Relaxed structures from a DFT study of the etch step SF6(g) → 3 F (each on 1 Hf) + SF3 (near the surface, with no covalent bond to it), where the SF3 is held as a cation (SF6 breaking its S-F bond) on bare monoclinic HfO2(-111)

They can include metastable forms and reference structures, such as a clean host or a free molecule. Learned potentials proposed many of the starting structures, and made any amorphous part.

A slab (F6Hf36O72S, net moment 2 μB), relaxed in r2SCAN+rVV10 with the first 36 atoms held:
115
Lattice="11.8704 0 0 -4.9449 11.0328 0 0 0 25" pbc="T T F"
O 7.925 3.174 6
O 2.319 6.852 6
O -3.286 10.529 6
O 10.59 0.415 6.448
O 4.985 4.093 6.448
O -0.62 7.771 6.448
O 4.385 0.5 6.553
O -1.22 4.177 6.553
O 5.045 7.855 6.553
O 8.164 0.628 6.949
Hf 9.442 2.306 6.904
O 2.559 4.306 6.949
Hf 3.837 5.984 6.904
O -3.046 7.983 6.949
Hf -1.768 9.662 6.904
O 1.771 1.988 7.136
O 8.036 5.665 7.136
O 2.431 9.343 7.136
Hf 3.791 2.556 7.16
Hf -1.815 6.234 7.16
Hf 4.451 9.911 7.16
Hf 6.25 0.095 7.445
Hf 0.579 0.316 7.425
Hf 0.645 3.773 7.445
Hf 6.844 3.994 7.425
Hf 6.91 7.45 7.445
Hf 1.239 7.671 7.425
O 5.826 2.099 7.943
O 0.221 5.776 7.943
O 6.486 9.454 7.943
O -0.571 2.208 8.154
O 5.695 5.886 8.154
O 0.089 9.564 8.154
O 8.513 3.061 8.492
O 2.908 6.738 8.492
O -2.697 10.416 8.492
O 3.731 2.871 9.131
O -1.877 6.585 9.145
O 4.398 10.243 9.123
O 6.631 0.179 9.497
O 1.03 3.848 9.504
O 7.311 7.524 9.506
O 0.231 0.264 9.728
O 6.495 3.942 9.73
O 0.896 7.629 9.745
Hf 5.481 2.014 10.034
Hf 6.176 9.368 10.043
Hf -0.152 5.729 10.066
O 4.212 0.427 10.247
O -1.397 4.106 10.192
O 4.89 7.785 10.22
Hf -0.294 2.242 10.256
Hf 5.999 5.922 10.269
Hf 0.373 9.606 10.316
O 9.632 1.686 10.542
Hf 8.529 3.546 10.482
O 4.034 5.342 10.529
Hf 2.943 7.194 10.468
Hf -2.682 10.836 10.495
O -1.557 9.027 10.577
Hf 8.385 0.095 10.712
Hf 2.77 3.772 10.718
Hf -2.811 7.43 10.829
O 1.771 1.81 11.049
O 2.466 9.184 11.032
O 8.029 5.519 11.072
O 7.208 1.908 11.281
O 1.622 5.604 11.275
O -3.972 9.273 11.286
O 4.533 2.907 11.645
O 5.179 10.299 11.601
O -1.088 6.541 11.692
O -0.265 2.7 12.269
O 5.955 6.295 12.283
O 0.453 10.046 12.319
O 8.811 3.524 12.574
O 3.229 7.239 12.596
O -2.428 10.947 12.681
O 2.403 3.677 12.792
O 3.105 11.023 12.832
O -3.204 7.35 12.934
Hf 1.464 1.736 13.194
Hf 2.146 9.053 13.189
Hf 7.597 1.974 13.333
Hf 1.995 5.656 13.329
Hf 7.656 5.46 13.351
Hf -3.6 9.348 13.509
Hf 4.472 3.262 13.605
O 6.275 8.815 13.558
Hf 5.124 10.563 13.573
O 0.173 0.202 13.676
O 6.495 3.754 13.673
O 0.93 7.459 13.671
Hf -1.308 3.484 13.787
Hf -1.124 6.908 13.83
Hf 5.077 7.166 13.844
O 5.732 1.398 13.916
O 0.147 5.013 13.891
O -1.545 8.94 13.968
Hf -0.624 10.873 13.954
O 9.483 1.641 14.224
O 3.258 1.76 14.224
O 3.854 5.245 14.198
O 9.504 5.241 14.269
O 3.923 9.03 14.304
O 0.319 2.599 14.821
O 6.58 6.314 14.767
O 1.141 9.948 14.818
F -3.777 9.291 15.499
F -0.945 7.048 15.818
F -1.134 10.787 15.909
S -1.944 8.936 16.893
F -2.692 7.776 17.624
F -2.647 10.029 17.743
F -0.673 8.884 17.786

A slab (F6Hf36O72S), relaxed in r2SCAN+rVV10 with the first 36 atoms held:
115
Lattice="11.8704 0 0 -4.9449 11.0328 0 0 0 25" pbc="T T F"
O 7.925 3.174 6
O 2.319 6.852 6
O -3.286 10.529 6
O 10.59 0.415 6.448
O 4.985 4.093 6.448
O -0.62 7.771 6.448
O 4.385 0.5 6.553
O -1.22 4.177 6.553
O 5.045 7.855 6.553
O 8.164 0.628 6.949
Hf 9.442 2.306 6.904
O 2.559 4.306 6.949
Hf 3.837 5.984 6.904
O -3.046 7.983 6.949
Hf -1.768 9.662 6.904
O 1.771 1.988 7.136
O 8.036 5.665 7.136
O 2.431 9.343 7.136
Hf 3.791 2.556 7.16
Hf -1.815 6.234 7.16
Hf 4.451 9.911 7.16
Hf 6.25 0.095 7.445
Hf 0.579 0.316 7.425
Hf 0.645 3.773 7.445
Hf 6.844 3.994 7.425
Hf 6.91 7.45 7.445
Hf 1.239 7.671 7.425
O 5.826 2.099 7.943
O 0.221 5.776 7.943
O 6.486 9.454 7.943
O -0.571 2.208 8.154
O 5.695 5.886 8.154
O 0.089 9.564 8.154
O 8.513 3.061 8.492
O 2.908 6.738 8.492
O -2.697 10.416 8.492
O 3.737 2.895 9.129
O -1.868 6.57 9.131
O 4.398 10.251 9.13
O 6.637 0.181 9.497
O 1.031 3.86 9.497
O 7.297 7.537 9.496
O 0.225 0.262 9.734
O 6.49 3.941 9.735
O 0.886 7.618 9.733
Hf 5.485 2.025 10.035
Hf -0.119 5.7 10.032
Hf 6.146 9.379 10.032
O 4.215 0.429 10.196
O -1.391 4.108 10.197
O 4.872 7.787 10.188
Hf -0.286 2.24 10.274
Hf 5.978 5.918 10.273
Hf 0.374 9.595 10.273
Hf 8.539 3.537 10.501
Hf 2.934 7.219 10.499
Hf -2.671 10.894 10.5
O 9.646 1.669 10.578
O 4.04 5.349 10.584
O -1.568 9.026 10.575
Hf 8.372 0.078 10.742
Hf 2.768 3.753 10.744
Hf -2.838 7.434 10.741
O 1.762 1.838 11.042
O 8.028 5.515 11.042
O 2.422 9.196 11.041
O 7.225 1.918 11.275
O 1.616 5.597 11.278
O -3.99 9.273 11.279
O 4.503 2.875 11.642
O -1.088 6.563 11.645
O 5.174 10.235 11.646
O -0.255 2.723 12.282
O 6.014 6.428 12.275
O 0.398 10.068 12.283
O 8.835 3.569 12.622
O 3.217 7.254 12.619
O -2.386 10.924 12.619
O 8.03 0.006 12.832
O 2.429 3.682 12.837
O -3.176 7.359 12.831
Hf 1.411 1.785 13.348
Hf 7.607 2.01 13.329
Hf 7.676 5.464 13.334
Hf 2.003 5.688 13.328
Hf -3.602 9.361 13.33
Hf 2.069 9.144 13.35
O 6.471 3.803 13.542
O 0.218 0.115 13.631
Hf 4.461 3.225 13.619
Hf -1.143 6.9 13.616
O 0.877 7.472 13.645
Hf 5.124 10.581 13.615
O 5.691 1.477 13.811
O 0.089 5.154 13.834
Hf -1.187 3.473 13.869
Hf 5.077 7.153 13.868
O 6.361 8.831 13.854
Hf -0.531 10.832 13.867
O 9.482 1.597 14.218
O 3.864 5.291 14.221
O -1.739 8.958 14.228
O 3.267 1.677 14.329
O -2.34 5.362 14.329
O 3.928 9.042 14.328
O 0.33 2.602 14.776
O 6.584 6.257 14.771
O 0.989 9.97 14.777
F 7.291 2.556 16.125
F 5.203 3.42 16.136
F 5.586 1.367 16.918
S 6.173 2.782 17.24
F 6.759 4.203 17.512
F 7.128 2.16 18.312
F 5.065 3.012 18.321

A slab (F6Hf36O72S), relaxed in r2SCAN+rVV10 with the first 36 atoms held:
115
Lattice="11.8704 0 0 -4.9449 11.0328 0 0 0 25" pbc="T T F"
O 7.925 3.174 6
O 2.319 6.852 6
O -3.286 10.529 6
O 10.59 0.415 6.448
O 4.985 4.093 6.448
O -0.62 7.771 6.448
O 4.385 0.5 6.553
O -1.22 4.177 6.553
O 5.045 7.855 6.553
O 8.164 0.628 6.949
Hf 9.442 2.306 6.904
O 2.559 4.306 6.949
Hf 3.837 5.984 6.904
O -3.046 7.983 6.949
Hf -1.768 9.662 6.904
O 1.771 1.988 7.136
O 8.036 5.665 7.136
O 2.431 9.343 7.136
Hf 3.791 2.556 7.16
Hf -1.815 6.234 7.16
Hf 4.451 9.911 7.16
Hf 6.25 0.095 7.445
Hf 0.579 0.316 7.425
Hf 0.645 3.773 7.445
Hf 6.844 3.994 7.425
Hf 6.91 7.45 7.445
Hf 1.239 7.671 7.425
O 5.826 2.099 7.943
O 0.221 5.776 7.943
O 6.486 9.454 7.943
O -0.571 2.208 8.154
O 5.695 5.886 8.154
O 0.089 9.564 8.154
O 8.513 3.061 8.492
O 2.908 6.738 8.492
O -2.697 10.416 8.492
O 3.736 2.894 9.132
O -1.869 6.568 9.131
O 4.398 10.249 9.13
O 6.635 0.183 9.497
O 1.033 3.859 9.498
O 7.297 7.536 9.496
O 0.226 0.263 9.734
O 6.49 3.94 9.733
O 0.884 7.617 9.733
Hf 5.483 2.026 10.036
Hf -0.118 5.7 10.032
Hf 6.146 9.378 10.032
O 4.214 0.43 10.199
O -1.39 4.108 10.197
O 4.874 7.786 10.194
Hf -0.286 2.24 10.274
Hf 5.978 5.917 10.274
Hf 0.373 9.595 10.273
Hf 8.539 3.539 10.5
Hf 2.933 7.219 10.498
Hf -2.672 10.892 10.5
O 9.644 1.67 10.577
O 4.038 5.349 10.58
O -1.569 9.024 10.574
Hf 8.371 0.077 10.74
Hf 2.771 3.752 10.749
Hf -2.839 7.431 10.742
O 1.762 1.838 11.046
O 8.027 5.515 11.042
O 2.421 9.196 11.036
O 7.223 1.919 11.275
O 1.616 5.594 11.278
O -3.991 9.27 11.278
O -1.089 6.561 11.645
O 5.175 10.238 11.645
O 4.515 2.884 11.651
O -0.261 2.719 12.284
O 6.006 6.403 12.28
O 0.397 10.067 12.282
O 8.827 3.57 12.62
O 3.212 7.259 12.615
O -2.39 10.918 12.616
O 8.031 0.002 12.83
O 2.43 3.68 12.844
O -3.179 7.356 12.832
Hf 1.408 1.781 13.346
Hf 7.607 2.006 13.326
Hf 7.671 5.462 13.348
Hf 2.001 5.69 13.326
Hf 2.067 9.142 13.348
Hf -3.604 9.358 13.329
O 0.215 0.113 13.637
Hf 4.461 3.22 13.636
O 6.482 3.791 13.616
Hf -1.145 6.899 13.616
O 0.874 7.47 13.643
Hf 5.121 10.577 13.615
O 5.694 1.47 13.823
O 0.088 5.152 13.836
O 6.354 8.83 13.838
Hf -1.189 3.472 13.872
Hf 5.07 7.151 13.867
Hf -0.532 10.825 13.868
O 9.47 1.6 14.226
O 3.861 5.303 14.214
O -1.741 8.955 14.228
O 3.263 1.665 14.32
O -2.34 5.361 14.329
O 3.926 9.04 14.328
O 0.33 2.602 14.777
O 6.584 6.273 14.775
O 0.986 9.96 14.776
F 4.978 3.34 16.121
F 2.796 3.66 16.557
F 4.304 5.077 17.357
F 3.878 1.977 17.508
S 4.076 3.531 17.451
F 5.382 3.392 18.307
F 3.218 3.711 18.747

A slab (F6Hf36O72S), relaxed in r2SCAN+rVV10 with the first 36 atoms held:
115
Lattice="11.8704 0 0 -4.9449 11.0328 0 0 0 25" pbc="T T F"
O 7.925 3.174 6
O 2.319 6.852 6
O -3.286 10.529 6
O 10.59 0.415 6.448
O 4.985 4.093 6.448
O -0.62 7.771 6.448
O 4.385 0.5 6.553
O -1.22 4.177 6.553
O 5.045 7.855 6.553
O 8.164 0.628 6.949
Hf 9.442 2.306 6.904
O 2.559 4.306 6.949
Hf 3.837 5.984 6.904
O -3.046 7.983 6.949
Hf -1.768 9.662 6.904
O 1.771 1.988 7.136
O 8.036 5.665 7.136
O 2.431 9.343 7.136
Hf 3.791 2.556 7.16
Hf -1.815 6.234 7.16
Hf 4.451 9.911 7.16
Hf 6.25 0.095 7.445
Hf 0.579 0.316 7.425
Hf 0.645 3.773 7.445
Hf 6.844 3.994 7.425
Hf 6.91 7.45 7.445
Hf 1.239 7.671 7.425
O 5.826 2.099 7.943
O 0.221 5.776 7.943
O 6.486 9.454 7.943
O -0.571 2.208 8.154
O 5.695 5.886 8.154
O 0.089 9.564 8.154
O 8.513 3.061 8.492
O 2.908 6.738 8.492
O -2.697 10.416 8.492
O 3.735 2.885 9.131
O -1.87 6.568 9.131
O 4.394 10.242 9.13
O 6.634 0.181 9.496
O 1.031 3.856 9.497
O 7.296 7.536 9.498
O 0.225 0.261 9.731
O 6.49 3.938 9.732
O 0.885 7.617 9.732
Hf 5.485 2.022 10.033
Hf -0.12 5.7 10.031
Hf 6.147 9.378 10.034
O 4.214 0.429 10.209
O -1.388 4.106 10.207
O 4.879 7.784 10.215
Hf -0.288 2.236 10.275
Hf 5.978 5.912 10.275
Hf 0.374 9.592 10.275
Hf 8.538 3.538 10.5
Hf 2.933 7.214 10.5
Hf -2.673 10.889 10.502
O 9.639 1.672 10.568
O 4.032 5.345 10.564
O -1.567 9.024 10.575
Hf 8.369 0.078 10.74
Hf 2.765 3.752 10.742
Hf -2.841 7.432 10.745
O 1.761 1.833 11.045
O 8.029 5.515 11.041
O 2.423 9.191 11.042
O 7.22 1.918 11.279
O 1.615 5.595 11.278
O -3.987 9.274 11.282
O 4.521 2.893 11.644
O -1.09 6.565 11.641
O 5.176 10.261 11.631
O -0.27 2.69 12.291
O 5.987 6.339 12.289
O 0.402 10.065 12.285
O 8.818 3.568 12.622
O 3.216 7.243 12.622
O -2.401 10.918 12.632
O 2.421 3.672 12.829
O -3.188 7.349 12.835
O 3.087 11.03 12.831
Hf 7.608 2.002 13.333
Hf 2.001 5.675 13.33
Hf -3.603 9.353 13.345
Hf 1.404 1.774 13.354
Hf 7.672 5.456 13.357
Hf 2.067 9.134 13.355
Hf 4.463 3.218 13.615
Hf -1.141 6.892 13.61
O 0.882 7.459 13.649
Hf 5.118 10.566 13.604
O 0.215 0.096 13.68
O 6.487 3.782 13.675
O 6.322 8.806 13.721
O 5.693 1.465 13.819
O 0.088 5.138 13.821
Hf -1.194 3.463 13.875
Hf 5.069 7.141 13.862
Hf -0.53 10.82 13.868
O 9.468 1.6 14.23
O 3.86 5.267 14.229
O -1.704 8.932 14.189
O 3.27 1.685 14.32
O -2.337 5.356 14.335
O 3.925 9.039 14.339
O 0.327 2.599 14.782
O 6.597 6.301 14.779
O 0.986 9.956 14.78
F -3.998 9.188 15.992
F -2.643 10.944 16.327
F -4.671 10.913 17.225
F -2.197 8.992 17.297
S -3.431 9.956 17.282
F 7.643 8.965 18.195
F -2.88 10.713 18.534
